Relaxed structures from a DFT study of Cr on Ti's site in TiC (Fm-3m)

They can include metastable forms and reference structures, such as a clean host or a free molecule. Learned potentials proposed many of the starting structures, and made any amorphous part.

A periodic cell (C64CrTi63, net moment 1.8 μB), relaxed in r2SCAN:
128
Lattice="0 8.6552 8.6552 8.6552 0 8.6552 8.6552 8.6552 0" pbc="T T T"
Cr 0 0 0
Ti 2.156 2.156 0
Ti 4.328 4.328 0
Ti 6.499 6.499 0
C 8.655 8.655 2.142
Ti 2.156 0 2.156
Ti 0 2.156 2.156
C 2.158 2.158 2.158
Ti 4.327 2.163 2.163
Ti 2.163 4.327 2.163
C 4.328 4.328 2.163
Ti 6.492 4.328 2.163
Ti 4.328 6.492 2.163
C 6.497 6.497 2.158
Ti 8.655 6.499 2.156
Ti 6.499 8.655 2.156
Ti 4.328 0 4.328
Ti 2.163 2.163 4.327
C 4.328 2.163 4.328
Ti 6.492 2.163 4.328
Ti 0 4.328 4.328
C 2.163 4.328 4.328
Ti 4.328 4.328 4.328
C 6.492 4.328 4.328
Ti 8.655 4.328 4.328
Ti 2.163 6.492 4.328
C 4.328 6.492 4.328
Ti 6.492 6.492 4.327
C 8.655 6.492 4.326
Ti 10.818 6.492 4.327
Ti 4.328 8.655 4.328
C 6.492 8.655 4.326
Ti 8.655 8.655 4.312
C 10.819 8.655 4.326
Ti 6.492 10.818 4.327
C 8.655 10.819 4.326
Ti 6.499 0 6.499
Ti 4.328 2.163 6.492
C 6.497 2.158 6.497
Ti 8.655 2.156 6.499
Ti 2.163 4.328 6.492
C 4.328 4.328 6.492
Ti 6.492 4.327 6.492
C 8.655 4.326 6.492
Ti 10.818 4.327 6.492
Ti 0 6.499 6.499
C 2.158 6.497 6.497
Ti 4.327 6.492 6.492
C 6.492 6.492 6.492
Ti 8.655 6.491 6.491
C 10.819 6.492 6.492
Ti 12.983 6.492 6.492
Ti 2.156 8.655 6.499
C 4.326 8.655 6.492
Ti 6.491 8.655 6.491
C 8.655 8.655 6.489
Ti 10.82 8.655 6.491
C 12.985 8.655 6.492
Ti 4.327 10.818 6.492
C 6.492 10.819 6.492
Ti 8.655 10.82 6.491
C 10.819 10.819 6.492
Ti 6.492 12.983 6.492
C 8.655 12.985 6.492
C 8.655 2.142 8.655
Ti 6.499 2.156 8.655
Ti 4.328 4.328 8.655
C 6.492 4.326 8.655
Ti 8.655 4.312 8.655
C 10.819 4.326 8.655
Ti 2.156 6.499 8.655
C 4.326 6.492 8.655
Ti 6.491 6.491 8.655
C 8.655 6.489 8.655
Ti 10.82 6.491 8.655
C 12.985 6.492 8.655
C 2.142 8.655 8.655
Ti 4.312 8.655 8.655
C 6.489 8.655 8.655
Ti 8.655 8.655 8.655
C 10.822 8.655 8.655
Ti 12.998 8.655 8.655
C 15.169 8.655 8.655
C 4.326 10.819 8.655
Ti 6.491 10.82 8.655
C 8.655 10.822 8.655
Ti 10.82 10.82 8.655
C 12.985 10.819 8.655
C 6.492 12.985 8.655
Ti 8.655 12.998 8.655
C 10.819 12.985 8.655
C 8.655 15.169 8.655
Ti 6.492 4.327 10.818
C 8.655 4.326 10.819
Ti 4.327 6.492 10.818
C 6.492 6.492 10.819
Ti 8.655 6.491 10.82
C 10.819 6.492 10.819
C 4.326 8.655 10.819
Ti 6.491 8.655 10.82
C 8.655 8.655 10.822
Ti 10.82 8.655 10.82
C 12.985 8.655 10.819
C 6.492 10.819 10.819
Ti 8.655 10.82 10.82
C 10.819 10.819 10.819
Ti 12.983 10.818 10.818
C 15.152 10.813 10.813
C 8.655 12.985 10.819
Ti 10.818 12.983 10.818
C 12.983 12.983 10.818
C 10.813 15.152 10.813
Ti 6.492 6.492 12.983
C 8.655 6.492 12.985
C 6.492 8.655 12.985
Ti 8.655 8.655 12.998
C 10.819 8.655 12.985
C 8.655 10.819 12.985
Ti 10.818 10.818 12.983
C 12.983 10.818 12.983
C 10.818 12.983 12.983
Ti 12.983 12.983 12.983
C 15.147 12.983 12.983
C 12.983 15.147 12.983
C 12.983 12.983 15.147
C 8.655 8.655 15.169
C 10.813 10.813 15.152
C 15.152 15.152 15.152

A periodic cell (C64CrTi63, net moment 1.1 μB), relaxed in RPBE:
128
Lattice="0 8.7188 8.7188 8.7188 0 8.7188 8.7188 8.7188 0" pbc="T T T"
Cr 0 0 0
Ti 2.173 2.173 0
Ti 4.359 4.359 0
Ti 6.546 6.546 0
C 8.719 8.719 2.141
Ti 2.173 0 2.173
Ti 0 2.173 2.173
C 2.173 2.173 2.173
Ti 4.359 2.18 2.18
Ti 2.18 4.359 2.18
C 4.359 4.359 2.179
Ti 6.539 4.36 2.18
Ti 4.36 6.539 2.18
C 6.546 6.546 2.173
Ti 8.719 6.546 2.173
Ti 6.546 8.719 2.173
Ti 8.719 8.719 4.344
Ti 4.359 0 4.359
Ti 2.18 2.18 4.359
C 4.359 2.179 4.359
Ti 6.539 2.18 4.36
Ti 0 4.359 4.359
C 2.179 4.359 4.359
Ti 4.359 4.359 4.359
C 6.54 4.359 4.359
Ti 8.719 4.359 4.359
Ti 2.18 6.539 4.36
C 4.359 6.54 4.359
Ti 6.539 6.539 4.359
C 8.719 6.54 4.356
Ti 10.899 6.539 4.359
Ti 4.359 8.719 4.359
C 6.54 8.719 4.356
C 10.897 8.719 4.356
Ti 6.539 10.899 4.359
C 8.719 10.897 4.356
Ti 6.546 0 6.546
Ti 4.36 2.18 6.539
C 6.546 2.173 6.546
Ti 8.719 2.173 6.546
Ti 2.18 4.36 6.539
C 4.359 4.359 6.54
Ti 6.539 4.359 6.539
C 8.719 4.356 6.54
Ti 10.899 4.359 6.539
Ti 0 6.546 6.546
C 2.173 6.546 6.546
Ti 4.359 6.539 6.539
C 6.539 6.539 6.539
Ti 8.719 6.538 6.538
C 10.898 6.539 6.539
Ti 13.079 6.539 6.539
Ti 2.173 8.719 6.546
C 4.356 8.719 6.54
Ti 6.538 8.719 6.538
C 8.719 8.719 6.535
Ti 10.899 8.719 6.538
C 13.082 8.719 6.54
Ti 4.359 10.899 6.539
C 6.539 10.898 6.539
Ti 8.719 10.899 6.538
C 10.898 10.898 6.539
Ti 6.539 13.079 6.539
C 8.719 13.082 6.54
C 8.719 2.141 8.719
Ti 6.546 2.173 8.719
Ti 8.719 4.344 8.719
Ti 4.359 4.359 8.719
C 6.54 4.356 8.719
C 10.897 4.356 8.719
Ti 2.173 6.546 8.719
C 4.356 6.54 8.719
Ti 6.538 6.538 8.719
C 8.719 6.535 8.719
Ti 10.899 6.538 8.719
C 13.082 6.54 8.719
C 2.141 8.719 8.719
Ti 4.344 8.719 8.719
C 6.535 8.719 8.719
Ti 8.719 8.719 8.719
C 10.902 8.719 8.719
Ti 13.093 8.719 8.719
C 15.297 8.719 8.719
C 4.356 10.897 8.719
Ti 6.538 10.899 8.719
C 8.719 10.902 8.719
Ti 10.899 10.899 8.719
C 13.082 10.897 8.719
C 6.54 13.082 8.719
Ti 8.719 13.093 8.719
C 10.897 13.082 8.719
C 8.719 15.297 8.719
Ti 6.539 4.359 10.899
C 8.719 4.356 10.897
Ti 4.359 6.539 10.899
C 6.539 6.539 10.898
Ti 8.719 6.538 10.899
C 10.898 6.539 10.898
C 4.356 8.719 10.897
Ti 6.538 8.719 10.899
C 8.719 8.719 10.902
Ti 10.899 8.719 10.899
C 13.082 8.719 10.897
C 6.539 10.898 10.898
Ti 8.719 10.899 10.899
C 10.898 10.898 10.898
Ti 13.079 10.899 10.899
C 15.265 10.892 10.892
C 8.719 13.082 10.897
Ti 10.899 13.079 10.899
C 13.078 13.078 10.898
C 10.892 15.265 10.892
Ti 6.539 6.539 13.079
C 8.719 6.54 13.082
C 6.54 8.719 13.082
Ti 8.719 8.719 13.093
C 10.897 8.719 13.082
C 8.719 10.897 13.082
Ti 10.899 10.899 13.079
C 13.078 10.898 13.078
C 10.898 13.078 13.078
Ti 13.078 13.078 13.078
C 15.259 13.078 13.078
C 13.078 15.259 13.078
C 8.719 8.719 15.297
C 10.892 10.892 15.265
C 13.078 13.078 15.259
C 15.265 15.265 15.265
